Relaxed structures from a DFT study of interstitial C at the basal ⟨a⟩ edge dislocation in Ru (P63/mmc)

They can include metastable forms and reference structures, such as a clean host or a free molecule. Learned potentials proposed many of the starting structures, and made any amorphous part.

The defect in the dipole's cell (CRu744), relaxed in PBEsol with the first 490 atoms held:
745
Lattice="41.8698 0 0 0.0729 25.5336 2.3305 0 0 9.3219" pbc="T T T"
Ru 9.901 5.577 0.554
Ru 4.471 1.298 0.74
Ru 15.733 1.311 0.733
Ru 7.262 1.406 0.698
Ru 10.095 1.443 0.69
Ru 12.938 1.419 0.696
Ru 4.173 5.471 0.749
Ru 16.022 5.474 0.738
Ru 7.103 5.578 0.681
Ru 13.245 5.621 0.669
Ru 40.768 1.008 0.784
Ru 1.676 1.15 0.764
Ru 18.534 1.159 0.763
Ru 35.134 4.976 0.785
Ru 24.264 5.072 0.781
Ru 37.849 5.077 0.781
Ru 21.541 5.201 0.775
Ru 40.57 5.202 0.775
Ru 1.43 5.335 0.768
Ru 18.815 5.339 0.767
Ru 8.628 3.496 1.405
Ru 11.547 3.532 1.365
Ru 0.19 3.17 1.537
Ru 20.036 3.173 1.536
Ru 2.963 3.311 1.514
Ru 17.249 3.324 1.504
Ru 5.788 3.47 1.456
Ru 14.428 3.473 1.461
Ru 31.063 7.032 1.546
Ru 25.691 7.139 1.548
Ru 28.376 7.061 1.546
Ru 33.751 7.065 1.547
Ru 36.436 7.144 1.549
Ru 36.339 11.405 1.531
Ru 23.187 11.537 1.545
Ru 38.963 11.541 1.546
Ru 39.3 3.033 1.553
Ru 23.013 7.254 1.551
Ru 39.115 7.257 1.551
Ru 20.35 7.39 1.56
Ru 41.782 7.389 1.557
Ru 2.553 7.53 1.575
Ru 17.712 7.539 1.58
Ru 5.15 7.698 1.622
Ru 15.136 7.723 1.636
Ru 20.576 11.691 1.563
Ru 41.578 11.687 1.561
Ru 2.316 11.837 1.58
Ru 17.971 11.848 1.583
Ru 4.92 11.984 1.602
Ru 15.368 11.998 1.605
Ru 7.533 12.089 1.621
Ru 10.146 12.115 1.636
Ru 12.755 12.094 1.623
Ru 41.43 16 1.55
Ru 2.19 16.139 1.56
Ru 18.112 16.15 1.561
Ru 4.835 16.262 1.568
Ru 7.493 16.35 1.574
Ru 15.468 16.273 1.569
Ru 10.153 16.38 1.577
Ru 12.812 16.356 1.575
Ru 7.663 7.888 1.708
Ru 12.62 7.874 1.74
Ru 10.159 7.818 1.769
Ru 11.422 5.6 2.842
Ru 8.68 5.588 2.918
Ru 8.665 1.425 3.028
Ru 11.523 1.447 3.008
Ru 14.332 1.374 3.049
Ru 5.598 5.536 3.048
Ru 39.378 0.937 3.123
Ru 0.287 1.079 3.105
Ru 19.927 1.083 3.104
Ru 3.072 1.224 3.084
Ru 17.135 1.235 3.081
Ru 5.876 1.366 3.051
Ru 36.492 5.023 3.114
Ru 22.904 5.135 3.109
Ru 39.209 5.138 3.109
Ru 0.062 5.268 3.103
Ru 20.179 5.269 3.102
Ru 2.804 5.402 3.094
Ru 17.424 5.408 3.087
Ru 14.637 5.551 3.055
Ru 28.409 9.181 3.082
Ru 31.069 9.156 3.08
Ru 33.728 9.185 3.083
Ru 25.753 9.265 3.088
Ru 36.386 9.271 3.089
Ru 23.11 9.389 3.096
Ru 39.031 9.393 3.096
Ru 20.483 9.535 3.108
Ru 41.662 9.532 3.106
Ru 2.405 9.682 3.123
Ru 17.877 9.694 3.126
Ru 38.906 13.695 3.076
Ru 20.646 13.848 3.094
Ru 41.514 13.845 3.095
Ru 2.259 13.991 3.11
Ru 18.035 14.002 3.112
Ru 4.883 14.128 3.126
Ru 15.413 14.139 3.127
Ru 7.516 14.218 3.138
Ru 12.781 14.225 3.141
Ru 10.149 14.255 3.145
Ru 41.309 18.143 3.099
Ru 2.106 18.274 3.105
Ru 18.208 18.285 3.106
Ru 4.784 18.389 3.108
Ru 15.529 18.399 3.109
Ru 7.47 18.469 3.11
Ru 10.157 18.503 3.111
Ru 12.845 18.476 3.11
Ru 41.029 22.362 3.119
Ru 1.918 22.499 3.104
Ru 18.419 22.509 3.104
Ru 4.67 22.621 3.091
Ru 15.664 22.633 3.09
Ru 7.418 22.709 3.08
Ru 10.166 22.745 3.076
Ru 12.916 22.717 3.08
Ru 4.992 9.849 3.151
Ru 15.295 9.866 3.158
Ru 7.577 9.971 3.202
Ru 10.145 9.992 3.228
Ru 12.716 9.982 3.209
Ru 10.095 3.496 3.707
Ru 12.965 3.523 3.729
Ru 4.374 3.387 3.818
Ru 15.847 3.402 3.819
Ru 7.219 3.535 3.766
Ru 6.004 24.78 3.836
Ru 14.339 24.794 3.835
Ru 8.776 24.852 3.818
Ru 11.563 24.857 3.816
Ru 37.924 2.969 3.89
Ru 21.42 3.101 3.875
Ru 40.679 3.101 3.876
Ru 1.574 3.241 3.858
Ru 18.645 3.248 3.851
Ru 29.719 7.038 3.877
Ru 32.407 7.041 3.877
Ru 27.032 7.095 3.877
Ru 35.094 7.098 3.878
Ru 24.351 7.192 3.88
Ru 37.776 7.198 3.88
Ru 21.679 7.32 3.885
Ru 40.451 7.322 3.884
Ru 1.236 7.458 3.894
Ru 19.028 7.463 3.896
Ru 3.858 7.61 3.922
Ru 16.419 7.627 3.931
Ru 35.023 11.35 3.854
Ru 37.652 11.47 3.869
Ru 21.881 11.614 3.884
Ru 40.271 11.614 3.884
Ru 1.012 11.762 3.901
Ru 19.273 11.769 3.903
Ru 3.618 11.914 3.922
Ru 16.671 11.926 3.925
Ru 6.225 12.043 3.942
Ru 14.065 12.057 3.946
Ru 40.121 15.926 3.873
Ru 0.873 16.07 3.886
Ru 19.427 16.079 3.886
Ru 3.511 16.205 3.895
Ru 16.792 16.215 3.895
Ru 6.163 16.311 3.901
Ru 14.141 16.321 3.902
Ru 8.823 16.374 3.906
Ru 11.482 16.376 3.906
Ru 0.649 20.329 3.881
Ru 3.369 20.455 3.876
Ru 16.955 20.466 3.876
Ru 6.086 20.557 3.871
Ru 8.803 20.618 3.868
Ru 11.521 20.618 3.868
Ru 14.239 20.567 3.871
Ru 0.451 24.524 3.873
Ru 3.228 24.663 3.855
Ru 17.116 24.674 3.852
Ru 6.408 7.809 3.983
Ru 13.884 7.835 4.021
Ru 8.841 12.116 3.961
Ru 11.449 12.112 3.962
Ru 8.9 7.882 4.086
Ru 11.399 7.853 4.086
Ru 10.269 5.571 5.209
Ru 13.051 5.58 5.301
Ru 40.768 1.008 5.445
Ru 1.677 1.151 5.426
Ru 18.533 1.158 5.423
Ru 4.471 1.296 5.399
Ru 15.732 1.314 5.398
Ru 7.263 1.408 5.362
Ru 10.099 1.441 5.35
Ru 12.938 1.415 5.354
Ru 35.133 4.976 5.447
Ru 24.264 5.072 5.442
Ru 37.85 5.078 5.442
Ru 21.542 5.2 5.436
Ru 40.57 5.203 5.437
Ru 1.424 5.335 5.429
Ru 18.805 5.34 5.428
Ru 4.2 5.466 5.408
Ru 16.055 5.485 5.403
Ru 6.974 5.611 5.356
Ru 27.08 9.217 5.416
Ru 29.738 9.161 5.411
Ru 32.398 9.161 5.412
Ru 35.058 9.222 5.416
Ru 24.429 9.324 5.422
Ru 37.711 9.328 5.423
Ru 21.794 9.461 5.431
Ru 40.349 9.462 5.431
Ru 1.101 9.605 5.444
Ru 19.177 9.613 5.447
Ru 37.604 13.618 5.395
Ru 40.21 13.77 5.416
Ru 0.951 13.918 5.433
Ru 19.341 13.926 5.434
Ru 3.57 14.062 5.449
Ru 39.986 18.074 5.423
Ru 0.77 18.21 5.434
Ru 3.444 18.335 5.437
Ru 16.87 18.346 5.438
Ru 6.126 18.435 5.439
Ru 14.188 18.442 5.44
Ru 8.813 18.493 5.441
Ru 11.502 18.498 5.441
Ru 0.54 22.431 5.442
Ru 3.295 22.563 5.428
Ru 17.041 22.574 5.428
Ru 6.044 22.671 5.416
Ru 8.793 22.734 5.408
Ru 11.54 22.739 5.406
Ru 14.29 22.681 5.415
Ru 3.703 9.761 5.466
Ru 16.585 9.782 5.469
Ru 6.28 9.925 5.505
Ru 14.003 9.938 5.516
Ru 16.725 14.076 5.45
Ru 6.198 14.183 5.463
Ru 8.833 14.246 5.474
Ru 14.098 14.19 5.466
Ru 11.465 14.251 5.474
Ru 8.864 9.995 5.552
Ru 11.425 9.997 5.553
Ru 8.654 3.524 6.037
Ru 5.778 3.46 6.131
Ru 11.563 3.492 6.06
Ru 14.411 3.491 6.104
Ru 10.173 24.868 6.145
Ru 39.301 3.033 6.214
Ru 0.189 3.17 6.199
Ru 20.034 3.174 6.195
Ru 2.968 3.313 6.171
Ru 17.253 3.323 6.17
Ru 31.063 7.032 6.207
Ru 25.691 7.139 6.209
Ru 28.375 7.061 6.207
Ru 33.75 7.065 6.208
Ru 36.436 7.144 6.209
Ru 23.013 7.254 6.212
Ru 39.115 7.258 6.212
Ru 20.35 7.39 6.219
Ru 41.782 7.389 6.219
Ru 2.556 7.528 6.234
Ru 17.717 7.541 6.242
Ru 36.338 11.404 6.192
Ru 23.187 11.538 6.206
Ru 38.963 11.541 6.207
Ru 20.576 11.691 6.224
Ru 41.578 11.687 6.222
Ru 2.316 11.837 6.241
Ru 17.971 11.849 6.244
Ru 41.43 15.999 6.211
Ru 2.19 16.139 6.221
Ru 18.112 16.15 6.222
Ru 4.835 16.262 6.229
Ru 7.493 16.349 6.235
Ru 15.468 16.273 6.23
Ru 10.152 16.38 6.238
Ru 12.812 16.356 6.235
Ru 41.158 20.264 6.215
Ru 2.01 20.394 6.209
Ru 18.316 20.404 6.209
Ru 4.727 20.509 6.204
Ru 15.597 20.52 6.204
Ru 7.445 20.594 6.2
Ru 10.162 20.626 6.198
Ru 12.879 20.6 6.2
Ru 40.931 24.453 6.213
Ru 1.84 24.595 6.194
Ru 18.507 24.604 6.193
Ru 4.617 24.726 6.174
Ru 15.727 24.736 6.174
Ru 7.388 24.823 6.159
Ru 12.949 24.831 6.153
Ru 5.148 7.696 6.282
Ru 15.139 7.734 6.302
Ru 4.92 11.984 6.263
Ru 15.369 11.998 6.266
Ru 7.533 12.088 6.28
Ru 10.145 12.115 6.297
Ru 12.755 12.094 6.286
Ru 10.139 7.82 6.431
Ru 7.669 7.877 6.381
Ru 12.633 7.89 6.387
Ru 8.727 5.606 7.514
Ru 11.46 5.591 7.553
Ru 3.073 1.223 7.745
Ru 17.135 1.237 7.741
Ru 5.872 1.363 7.715
Ru 8.673 1.441 7.674
Ru 11.529 1.432 7.689
Ru 14.325 1.382 7.705
Ru 5.578 5.539 7.727
Ru 14.614 5.551 7.693
Ru 28.409 9.181 7.743
Ru 31.068 9.156 7.74
Ru 33.728 9.184 7.744
Ru 25.753 9.266 7.749
Ru 38.906 13.695 7.737
Ru 7.418 22.709 7.742
Ru 10.167 22.744 7.737
Ru 12.915 22.716 7.74
Ru 39.378 0.937 7.785
Ru 0.286 1.079 7.766
Ru 19.926 1.083 7.765
Ru 36.492 5.023 7.775
Ru 22.904 5.135 7.77
Ru 39.209 5.138 7.77
Ru 0.06 5.268 7.764
Ru 20.178 5.269 7.763
Ru 2.807 5.401 7.752
Ru 17.427 5.41 7.752
Ru 36.386 9.271 7.75
Ru 23.109 9.389 7.757
Ru 39.031 9.393 7.757
Ru 20.483 9.535 7.768
Ru 41.662 9.532 7.768
Ru 2.405 9.682 7.783
Ru 17.878 9.694 7.788
Ru 4.992 9.846 7.812
Ru 15.296 9.871 7.82
Ru 20.646 13.849 7.755
Ru 41.515 13.844 7.756
Ru 2.259 13.991 7.771
Ru 18.035 14.002 7.772
Ru 4.883 14.127 7.786
Ru 15.413 14.14 7.789
Ru 7.516 14.219 7.8
Ru 12.781 14.225 7.801
Ru 10.149 14.255 7.806
Ru 41.309 18.143 7.761
Ru 2.105 18.275 7.767
Ru 18.207 18.285 7.767
Ru 4.785 18.389 7.769
Ru 15.53 18.399 7.77
Ru 7.469 18.47 7.771
Ru 10.158 18.503 7.772
Ru 12.845 18.476 7.771
Ru 41.028 22.362 7.781
Ru 1.919 22.499 7.765
Ru 18.419 22.508 7.765
Ru 4.671 22.622 7.751
Ru 15.664 22.633 7.752
Ru 7.572 9.978 7.861
Ru 10.147 9.992 7.889
Ru 12.711 9.979 7.872
Ru 7.233 3.523 8.403
Ru 10.09 3.501 8.373
Ru 12.978 3.547 8.415
Ru 21.419 3.101 8.536
Ru 40.678 3.101 8.538
Ru 1.576 3.241 8.517
Ru 18.647 3.249 8.515
Ru 4.365 3.387 8.488
Ru 15.836 3.402 8.469
Ru 29.719 7.039 8.538
Ru 32.407 7.04 8.538
Ru 27.032 7.094 8.539
Ru 35.094 7.1 8.539
Ru 24.351 7.193 8.541
Ru 37.776 7.197 8.541
Ru 21.679 7.32 8.545
Ru 40.451 7.322 8.545
Ru 35.023 11.352 8.515
Ru 37.652 11.469 8.53
Ru 21.881 11.613 8.545
Ru 40.271 11.614 8.545
Ru 40.12 15.926 8.534
Ru 0.873 16.071 8.547
Ru 19.428 16.078 8.547
Ru 0.649 20.33 8.542
Ru 3.37 20.455 8.537
Ru 16.956 20.466 8.537
Ru 6.086 20.557 8.532
Ru 8.803 20.615 8.529
Ru 11.521 20.622 8.529
Ru 14.238 20.566 8.532
Ru 0.45 24.524 8.534
Ru 3.229 24.663 8.515
Ru 17.116 24.675 8.513
Ru 6.003 24.781 8.498
Ru 8.778 24.85 8.479
Ru 14.338 24.793 8.495
Ru 11.565 24.858 8.479
Ru 37.923 2.969 8.551
Ru 1.237 7.458 8.554
Ru 19.03 7.463 8.559
Ru 3.858 7.607 8.583
Ru 16.42 7.631 8.595
Ru 1.012 11.762 8.562
Ru 19.273 11.769 8.564
Ru 3.618 11.912 8.583
Ru 16.671 11.928 8.587
Ru 6.224 12.047 8.604
Ru 8.841 12.112 8.62
Ru 11.449 12.118 8.625
Ru 14.064 12.053 8.607
Ru 3.511 16.204 8.556
Ru 16.792 16.216 8.557
Ru 6.163 16.312 8.562
Ru 14.141 16.32 8.564
Ru 8.823 16.373 8.567
Ru 11.483 16.377 8.567
Ru 6.411 7.811 8.66
Ru 13.888 7.837 8.66
Ru 8.905 7.877 8.739
Ru 11.405 7.865 8.753
Ru 27.08 9.218 10.076
Ru 29.738 9.159 10.072
Ru 32.398 9.162 10.073
Ru 35.058 9.221 10.077
Ru 24.429 9.323 10.083
Ru 37.71 9.328 10.084
Ru 21.794 9.461 10.093
Ru 40.349 9.461 10.092
Ru 1.102 9.605 10.105
Ru 19.177 9.613 10.107
Ru 3.701 9.763 10.126
Ru 16.581 9.779 10.133
Ru 37.604 13.62 10.057
Ru 40.21 13.77 10.077
Ru 0.951 13.918 10.094
Ru 19.341 13.926 10.095
Ru 3.57 14.063 10.11
Ru 16.725 14.075 10.112
Ru 6.198 14.181 10.124
Ru 8.833 14.248 10.134
Ru 11.465 14.249 10.136
Ru 14.098 14.192 10.126
Ru 39.985 18.074 10.086
Ru 0.77 18.21 10.094
Ru 3.444 18.335 10.098
Ru 16.87 18.346 10.099
Ru 6.126 18.434 10.101
Ru 14.188 18.444 10.101
Ru 8.813 18.495 10.102
Ru 11.502 18.497 10.102
Ru 0.54 22.431 10.102
Ru 3.295 22.563 10.089
Ru 17.041 22.575 10.089
Ru 6.044 22.671 10.077
Ru 8.793 22.735 10.068
Ru 11.541 22.739 10.069
Ru 14.289 22.68 10.076
Ru 6.283 9.923 10.167
Ru 14.004 9.938 10.177
Ru 8.863 10.001 10.21
Ru 11.424 9.991 10.218
Ru 4.617 24.724 10.837
Ru 15.725 24.739 10.833
Ru 7.392 24.823 10.816
Ru 12.953 24.833 10.817
Ru 10.167 24.869 10.807
Ru 41.159 20.264 10.876
Ru 2.01 20.394 10.87
Ru 18.316 20.404 10.87
Ru 4.728 20.509 10.865
Ru 15.597 20.52 10.865
Ru 7.445 20.593 10.861
Ru 10.162 20.626 10.859
Ru 12.88 20.6 10.861
Ru 40.932 24.453 10.874
Ru 1.84 24.595 10.855
Ru 18.506 24.604 10.854
Ru 26.89 0.734 0.813
Ru 29.662 0.653 0.82
Ru 32.449 0.679 0.822
Ru 35.225 0.762 0.812
Ru 24.103 0.864 0.797
Ru 37.997 0.876 0.799
Ru 21.319 1.01 0.782
Ru 29.699 4.912 0.784
Ru 32.415 4.915 0.786
Ru 26.984 4.966 0.783
Ru 22.802 3.031 1.55
Ru 28.437 11.304 1.52
Ru 31.071 11.274 1.516
Ru 33.707 11.312 1.522
Ru 25.806 11.396 1.531
Ru 28.492 15.54 1.468
Ru 31.071 15.516 1.456
Ru 33.644 15.555 1.485
Ru 25.917 15.667 1.511
Ru 36.22 15.7 1.515
Ru 23.337 15.843 1.536
Ru 38.813 15.853 1.537
Ru 28.311 2.807 1.569
Ru 31.051 2.781 1.571
Ru 33.801 2.826 1.569
Ru 25.559 2.901 1.561
Ru 36.551 2.916 1.563
Ru 20.734 16.004 1.551
Ru 29.681 19.873 1.897
Ru 31.029 17.666 2.913
Ru 28.459 13.433 3.044
Ru 31.073 13.403 3.035
Ru 33.689 13.442 3.046
Ru 28.589 17.644 2.952
Ru 33.534 17.655 2.995
Ru 26.071 17.808 3.03
Ru 28.277 0.686 3.146
Ru 33.836 0.716 3.149
Ru 25.499 0.794 3.137
Ru 36.611 0.818 3.135
Ru 22.711 0.938 3.12
Ru 28.342 4.932 3.114
Ru 31.057 4.905 3.115
Ru 33.773 4.94 3.115
Ru 25.625 5.014 3.112
Ru 25.847 13.533 3.056
Ru 36.3 13.553 3.058
Ru 23.247 13.689 3.077
Ru 36.055 17.855 3.054
Ru 23.498 18 3.081
Ru 38.665 18.003 3.086
Ru 20.866 18.149 3.098
Ru 23.953 22.22 3.14
Ru 38.275 22.227 3.134
Ru 21.177 22.368 3.118
Ru 31.057 0.654 3.153
Ru 32.664 22.005 3.202
Ru 26.771 22.061 3.175
Ru 35.48 22.091 3.177
Ru 29.702 21.971 3.297
Ru 29.754 11.279 3.847
Ru 32.389 11.283 3.848
Ru 29.788 15.521 3.78
Ru 32.354 15.517 3.796
Ru 27.203 15.58 3.819
Ru 34.934 15.617 3.833
Ru 26.935 2.849 3.896
Ru 29.682 2.787 3.904
Ru 32.426 2.797 3.903
Ru 35.176 2.867 3.896
Ru 24.182 2.963 3.886
Ru 27.121 11.339 3.856
Ru 24.494 11.461 3.869
Ru 24.631 15.757 3.855
Ru 37.515 15.778 3.859
Ru 22.039 15.926 3.875
Ru 25.158 20.06 3.907
Ru 37.073 20.068 3.901
Ru 22.392 20.201 3.888
Ru 39.802 20.196 3.888
Ru 19.673 20.339 3.882
Ru 31.15 24.07 3.942
Ru 33.976 24.133 3.935
Ru 25.484 24.226 3.908
Ru 36.769 24.251 3.907
Ru 22.681 24.383 3.887
Ru 39.549 24.387 3.89
Ru 19.898 24.532 3.871
Ru 27.92 19.902 3.971
Ru 34.234 19.959 3.965
Ru 28.295 24.08 3.95
Ru 31.445 19.926 4.053
Ru 29.791 17.642 5.265
Ru 32.287 17.627 5.279
Ru 27.317 17.695 5.327
Ru 21.318 1.011 5.443
Ru 29.699 4.911 5.446
Ru 32.415 4.918 5.447
Ru 26.984 4.969 5.444
Ru 29.766 13.406 5.366
Ru 32.381 13.413 5.371
Ru 27.15 13.473 5.381
Ru 34.996 13.491 5.383
Ru 24.546 13.609 5.396
Ru 21.946 13.769 5.416
Ru 34.788 17.745 5.352
Ru 24.789 17.911 5.394
Ru 37.358 17.932 5.405
Ru 22.183 18.076 5.422
Ru 19.538 18.218 5.434
Ru 19.795 22.44 5.44
Ru 26.885 0.733 5.47
Ru 29.666 0.655 5.485
Ru 32.447 0.679 5.485
Ru 35.226 0.766 5.471
Ru 24.103 0.865 5.459
Ru 37.998 0.876 5.46
Ru 34.059 22.031 5.536
Ru 25.356 22.14 5.487
Ru 36.881 22.16 5.477
Ru 22.565 22.294 5.458
Ru 39.655 22.294 5.455
Ru 28.263 21.95 5.569
Ru 31.181 22.01 5.573
Ru 28.496 15.543 6.121
Ru 31.066 15.516 6.109
Ru 33.641 15.559 6.146
Ru 28.309 2.806 6.231
Ru 31.053 2.78 6.235
Ru 33.8 2.826 6.23
Ru 25.56 2.901 6.221
Ru 36.552 2.917 6.224
Ru 22.801 3.031 6.211
Ru 28.437 11.306 6.181
Ru 31.071 11.275 6.178
Ru 33.707 11.313 6.183
Ru 25.806 11.395 6.193
Ru 25.916 15.664 6.173
Ru 36.224 15.696 6.178
Ru 23.338 15.844 6.196
Ru 38.813 15.853 6.198
Ru 20.734 16.003 6.212
Ru 35.695 20.002 6.245
Ru 23.771 20.129 6.224
Ru 38.432 20.133 6.223
Ru 21.031 20.271 6.214
Ru 26.899 24.145 6.248
Ru 35.373 24.191 6.248
Ru 24.079 24.308 6.227
Ru 38.159 24.318 6.229
Ru 21.29 24.458 6.21
Ru 26.531 19.982 6.268
Ru 29.715 24.094 6.265
Ru 32.571 24.1 6.272
Ru 29.932 19.89 6.357
Ru 32.691 19.957 6.353
Ru 28.586 17.639 7.596
Ru 31.024 17.637 7.591
Ru 33.527 17.679 7.632
Ru 28.457 13.435 7.702
Ru 31.073 13.409 7.696
Ru 33.689 13.441 7.707
Ru 25.848 13.537 7.719
Ru 36.298 13.556 7.721
Ru 23.248 13.689 7.737
Ru 26.067 17.821 7.691
Ru 36.059 17.857 7.718
Ru 23.495 17.997 7.741
Ru 38.662 18.003 7.749
Ru 28.279 0.679 7.811
Ru 31.054 0.65 7.818
Ru 33.838 0.717 7.81
Ru 25.495 0.798 7.798
Ru 36.61 0.816 7.797
Ru 22.712 0.937 7.782
Ru 28.342 4.932 7.775
Ru 31.057 4.907 7.777
Ru 33.773 4.94 7.777
Ru 25.625 5.015 7.773
Ru 20.865 18.149 7.76
Ru 26.735 22.06 7.83
Ru 35.49 22.097 7.825
Ru 23.954 22.224 7.802
Ru 38.275 22.228 7.798
Ru 21.174 22.368 7.778
Ru 29.702 21.993 7.865
Ru 32.677 22.021 7.888
Ru 29.782 15.515 8.443
Ru 24.181 2.963 8.547
Ru 27.121 11.341 8.516
Ru 29.754 11.28 8.508
Ru 32.388 11.284 8.508
Ru 24.494 11.461 8.53
Ru 32.357 15.524 8.453
Ru 27.205 15.598 8.476
Ru 34.93 15.628 8.494
Ru 24.631 15.758 8.516
Ru 37.514 15.778 8.521
Ru 22.04 15.926 8.536
Ru 22.394 20.201 8.549
Ru 39.805 20.195 8.55
Ru 19.671 20.338 8.543
Ru 22.679 24.383 8.549
Ru 19.897 24.532 8.531
Ru 26.937 2.849 8.556
Ru 29.681 2.783 8.563
Ru 32.425 2.797 8.562
Ru 35.176 2.866 8.558
Ru 27.935 19.885 8.598
Ru 34.307 19.951 8.593
Ru 25.125 20.055 8.57
Ru 37.066 20.072 8.565
Ru 28.285 24.103 8.593
Ru 31.154 24.065 8.61
Ru 33.984 24.146 8.591
Ru 25.48 24.233 8.568
Ru 36.77 24.253 8.569
Ru 39.55 24.388 8.551
Ru 31.411 19.875 8.712
C 29.667 20.613 9.401
Ru 29.808 17.599 9.927
Ru 32.276 17.633 9.935
Ru 29.767 13.404 10.029
Ru 32.381 13.413 10.031
Ru 27.151 13.473 10.04
Ru 34.996 13.491 10.042
Ru 27.321 17.695 9.999
Ru 34.784 17.763 10.02
Ru 24.547 13.609 10.058
Ru 21.946 13.769 10.077
Ru 24.79 17.91 10.054
Ru 37.354 17.933 10.067
Ru 22.184 18.076 10.085
Ru 19.537 18.218 10.094
Ru 25.374 22.139 10.148
Ru 36.886 22.159 10.143
Ru 22.558 22.294 10.118
Ru 39.656 22.296 10.115
Ru 19.796 22.44 10.101
Ru 28.163 21.991 10.215
Ru 34.06 22.035 10.178
Ru 31.254 21.979 10.265
Ru 26.52 19.971 10.934
Ru 35.659 20.017 10.911
Ru 23.774 20.132 10.885
Ru 38.445 20.132 10.885
Ru 21.03 20.27 10.876
Ru 29.718 24.045 10.946
Ru 32.574 24.106 10.931
Ru 26.889 24.164 10.915
Ru 35.37 24.187 10.912
Ru 24.081 24.304 10.887
Ru 38.16 24.318 10.89
Ru 21.289 24.459 10.871
Ru 32.901 19.893 11.005
